Relaxed surfaces of NaCrP2S6 (P21/c)

Miller indices refer to the conventional cell with roughly a = 7.4 Å, b = 5.9 Å, c = 22.0 Å, beta = 109.3°. A slab's termination, or an adsorbate's site, needn't be the most stable one. Unless it was free, the lattice is the bulk crystal's, which may come from another functional.

A (100) slab (8 Cr, 8 Na, 16 P and 48 S atoms), relaxed in r2SCAN:
80
Lattice="5.909 0 0 0 22.4764 0 0 0 26.9048" pbc="T T F"
S 3.66 3.793 7.379
S 5.203 15.031 7.379
S 0.575 2.155 8.064
S 2.38 13.394 8.064
S 3.458 0.548 8.408
P 4.511 2.392 8.433
S 5.405 11.787 8.408
P 4.353 13.63 8.434
Na 5.383 5.701 8.579
Na 3.481 16.939 8.579
S 2.462 10.15 8.677
S 0.492 21.388 8.677
S 2.196 6.705 8.893
S 5.36 8.573 8.868
S 0.758 17.944 8.893
S 3.504 19.811 8.868
P 1.409 8.454 9.376
P 1.546 19.692 9.377
Cr 1.492 0.826 9.833
Cr 1.463 12.064 9.833
Cr 4.401 10.397 10.14
Cr 4.462 21.635 10.14
P 4.403 2.754 10.606
P 4.46 13.992 10.606
S 2.441 2.649 11.099
S 0.514 13.887 11.099
S 5.206 4.472 11.162
S 3.658 15.71 11.162
S 5.456 1.054 11.299
S 3.407 12.293 11.299
P 1.493 8.856 11.538
P 1.461 20.094 11.539
S 0.453 10.687 11.58
S 2.502 21.925 11.581
Na 2.517 5.497 11.692
Na 0.438 16.735 11.692
S 3.468 9.051 11.917
S 5.395 20.29 11.918
S 0.587 7.432 12.539
S 2.368 18.67 12.539
S 3.541 6.149 14.366
S 5.322 17.387 14.365
S 0.514 4.53 14.987
S 2.441 15.767 14.987
Na 5.472 8.084 15.213
Na 3.392 19.323 15.213
S 3.407 2.894 15.324
S 5.456 14.132 15.324
P 4.448 4.725 15.367
P 4.416 15.963 15.366
S 0.453 1.288 15.606
S 2.502 12.526 15.605
S 2.251 9.109 15.743
S 0.703 20.347 15.743
S 5.395 10.932 15.806
S 3.468 22.17 15.805
P 1.449 10.827 16.298
P 1.506 22.065 16.298
Cr 1.447 3.184 16.765
Cr 1.508 14.422 16.765
Cr 4.417 1.516 17.072
Cr 4.446 12.755 17.072
P 4.363 5.127 17.529
P 4.5 16.365 17.528
S 2.405 5.008 18.037
S 5.151 6.876 18.012
S 0.549 16.246 18.037
S 3.713 18.114 18.012
S 5.417 3.431 18.228
S 3.447 14.669 18.228
Na 2.428 7.88 18.326
Na 0.526 19.118 18.326
S 2.45 1.794 18.497
P 1.556 11.189 18.471
S 0.504 13.032 18.497
P 1.398 22.427 18.471
S 5.334 0.187 18.841
S 3.529 11.426 18.841
S 0.706 9.788 19.526
S 2.249 21.026 19.526

A (10-1) slab (8 Cr, 8 Na, 16 P and 48 S atoms), relaxed in r2SCAN with the first 38 atoms held:
80
Lattice="5.909 0 0 0 21.2902 0 0 0 30.6973" pbc="T T F"
S 2.482 9.99 11.945
P 1.434 8.155 12.071
S 5.434 11.603 12.18
S 5.206 3.885 12.327
S 5.293 15.003 12.308
S 2.419 13.256 12.362
P 4.391 13.331 12.796
Na 2.54 4.657 13.248
Cr 4.422 9.75 13.405
Cr 1.487 11.436 13.639
Na 3.369 16.529 13.796
P 1.518 7.855 14.248
S 0.616 6.183 14.736
S 3.49 7.93 14.682
S 0.703 17.301 14.717
S 0.475 9.583 14.864
P 4.475 13.031 14.973
S 3.427 11.196 15.099
S 3.481 19.039 15.285
S 0.527 12.775 15.413
S 0.472 20.618 15.599
P 1.521 18.783 15.725
S 3.43 0.941 15.834
S 0.536 2.594 16.015
S 3.571 4.341 15.962
S 3.657 14.513 15.98
P 4.472 2.669 16.45
Na 0.415 15.285 16.901
Cr 4.441 20.378 17.059
Cr 1.468 0.773 17.292
Na 5.494 5.867 17.45
P 1.437 18.483 17.901
S 5.373 18.558 18.336
S 2.252 6.638 18.37
S 2.338 16.81 18.389
S 2.479 20.211 18.517
P 4.388 2.368 18.626
S 5.437 0.533 18.752
S 0.666 17.278 7.549
S 3.494 18.976 8.106
S 0.486 20.608 8.362
P 1.511 18.751 8.503
S 3.436 0.95 8.559
S 3.654 4.367 8.553
S 0.56 2.592 8.719
P 4.493 2.703 9.132
Na 4.588 16.535 9.541
Cr 4.435 20.413 9.811
Cr 1.478 0.793 10.016
Na 5.451 5.801 10.256
P 1.451 18.511 10.684
S 2.23 6.673 11.034
S 2.264 16.793 11.185
S 5.398 18.666 11.204
P 4.387 2.408 11.31
S 2.49 20.241 11.287
S 5.439 0.589 11.479
S 5.38 8.406 11.633
S 2.431 2.161 11.767
S 5.386 8.363 18.93
S 2.426 2.118 19.064
S 2.485 9.934 19.218
P 1.433 8.116 19.387
S 5.445 11.573 19.41
S 2.443 13.148 19.493
S 5.219 15.02 19.513
S 5.184 3.851 19.663
P 4.405 13.303 20.013
Na 2.496 4.722 20.441
Cr 4.433 9.731 20.682
Cr 1.48 11.401 20.887
Na 1.633 15.279 21.157
P 1.538 7.821 21.566
S 3.514 7.932 21.978
S 0.699 6.157 22.145
S 0.482 9.573 22.139
P 4.466 13.063 22.194
S 3.441 11.206 22.335
S 0.539 12.838 22.591
S 3.621 14.535 23.148

A (10-2) slab (8 Cr, 8 Na, 16 P and 48 S atoms), relaxed in r2SCAN with the first 24 atoms held:
80
Lattice="5.909 0 0 0 22.542 0 0 0 28.9138" pbc="T T F"
S 0.475 5.078 11.948
S 2.479 16.349 11.948
S 3.427 6.527 12.693
S 5.437 17.798 12.693
Na 5.494 0.724 13.19
P 4.475 8.304 13.169
Na 3.369 11.995 13.19
P 4.388 19.575 13.169
S 0.527 7.92 13.502
S 2.428 19.191 13.502
S 2.252 1.155 14.311
S 0.703 12.426 14.311
S 3.657 9.38 14.603
S 5.206 20.651 14.603
S 5.382 2.615 15.411
S 3.481 13.886 15.411
P 1.434 2.231 15.745
Na 0.415 9.811 15.724
P 1.521 13.502 15.745
Na 2.54 21.082 15.724
S 2.482 4.008 16.221
S 0.472 15.279 16.221
S 5.434 5.457 16.966
S 3.43 16.728 16.966
S 2.298 3.479 7.467
S 0.657 14.75 7.467
S 5.372 4.892 8.547
S 3.491 16.163 8.547
P 1.447 4.553 8.85
P 1.507 15.824 8.85
Na 4.286 2.101 9.108
Na 4.577 13.372 9.108
S 2.469 6.359 9.329
S 0.486 17.63 9.329
S 5.427 7.828 10.058
S 3.436 19.099 10.058
Cr 4.429 5.695 10.629
Cr 4.435 16.966 10.629
S 0.686 1.836 10.774
P 1.511 3.617 10.834
S 2.406 9.34 10.75
S 2.268 13.107 10.774
P 1.444 14.888 10.834
S 0.549 20.611 10.75
P 4.376 9.282 11.186
S 5.264 11.031 11.167
P 4.487 20.553 11.186
S 3.599 22.302 11.167
S 3.472 3.591 11.373
Cr 1.484 7.214 11.382
S 5.391 14.862 11.373
Cr 1.471 18.485 11.382
Cr 4.425 3.321 17.532
S 2.437 6.944 17.54
Cr 4.438 14.592 17.532
S 0.518 18.215 17.54
P 1.533 1.253 17.727
S 2.31 10.775 17.747
P 1.422 12.524 17.727
S 0.645 22.046 17.747
P 4.398 6.918 18.079
S 5.222 8.699 18.14
P 4.465 18.189 18.079
S 3.641 19.97 18.14
S 3.503 1.195 18.164
S 5.36 12.466 18.164
Cr 1.48 4.84 18.285
Cr 1.474 16.111 18.285
S 0.481 2.708 18.856
S 2.473 13.979 18.856
S 3.44 4.176 19.585
S 5.423 15.447 19.585
Na 1.623 8.434 19.806
Na 1.332 19.705 19.806
P 4.462 5.982 20.064
P 4.402 17.253 20.064
S 0.537 5.643 20.367
S 2.418 16.914 20.367
S 3.611 7.056 21.447
S 5.252 18.327 21.447

A (101) slab (8 Cr, 8 Na, 16 P and 48 S atoms), relaxed in r2SCAN with the first 46 atoms held:
80
Lattice="5.909 0 0 0 25.766 0 0 0 30.879" pbc="T T F"
P 4.472 1.843 11.779
S 3.427 12.216 11.868
S 3.43 0.071 12.252
S 0.475 10.754 12.589
S 0.472 24.375 12.973
P 1.518 8.982 13.062
S 3.49 9.29 13.377
S 5.293 17.885 13.448
Cr 1.468 0.76 13.548
S 3.481 22.896 13.61
P 4.388 2.831 13.742
S 5.206 4.623 13.731
Na 3.369 19.985 13.808
Na 2.54 5.781 14.052
S 0.703 21.143 14.129
P 1.521 22.935 14.118
S 2.428 2.87 14.25
Cr 4.441 25.006 14.312
S 0.616 7.881 14.412
S 2.419 16.476 14.483
P 4.391 16.784 14.798
S 5.437 1.391 14.887
S 5.434 15.012 15.271
S 2.479 25.695 15.608
S 2.482 13.55 15.992
P 1.437 23.923 16.081
S 5.373 24.231 16.396
S 3.571 7.06 16.467
S 5.382 12.071 16.629
Cr 1.487 15.701 16.567
Na 5.494 9.16 16.827
P 4.475 17.772 16.761
S 3.657 19.564 16.75
S 2.252 10.318 17.147
P 1.434 12.11 17.137
Na 0.415 20.722 17.071
Cr 4.422 14.181 17.331
S 0.527 17.811 17.269
S 2.338 22.822 17.431
S 0.536 5.651 17.502
P 4.472 5.959 17.817
S 3.427 16.332 17.906
S 3.43 4.187 18.29
S 0.475 14.87 18.627
S 0.472 2.725 19.011
P 1.518 13.098 19.1
S 5.23 13.796 7.352
S 2.397 12.352 8.458
P 4.361 12.773 8.718
S 5.408 10.962 9.255
S 2.499 9.4 9.936
S 3.627 2.873 10.363
Cr 1.494 11.553 10.503
S 5.388 7.986 10.56
P 4.472 13.674 10.744
Na 5.225 5.209 10.925
S 3.821 15.524 10.968
S 2.172 6.149 11.11
P 1.435 7.994 11.09
S 0.536 13.595 11.249
Cr 4.426 10.089 11.278
S 0.541 1.505 11.485
Na 0.961 16.167 11.615
Na 3.916 24.54 19.264
S 3.495 13.436 19.394
S 3.49 1.346 19.63
Cr 1.472 4.852 19.6
P 4.39 6.947 19.789
S 5.127 8.792 19.769
S 0.866 25.183 19.911
Na 2.271 9.732 19.953
P 1.518 1.267 20.135
S 2.433 6.954 20.319
Cr 4.448 3.388 20.376
S 0.672 12.067 20.516
S 5.453 5.54 20.943
S 2.453 3.979 21.624
P 1.407 2.168 22.161
S 5.351 2.589 22.421
S 2.275 1.145 23.527
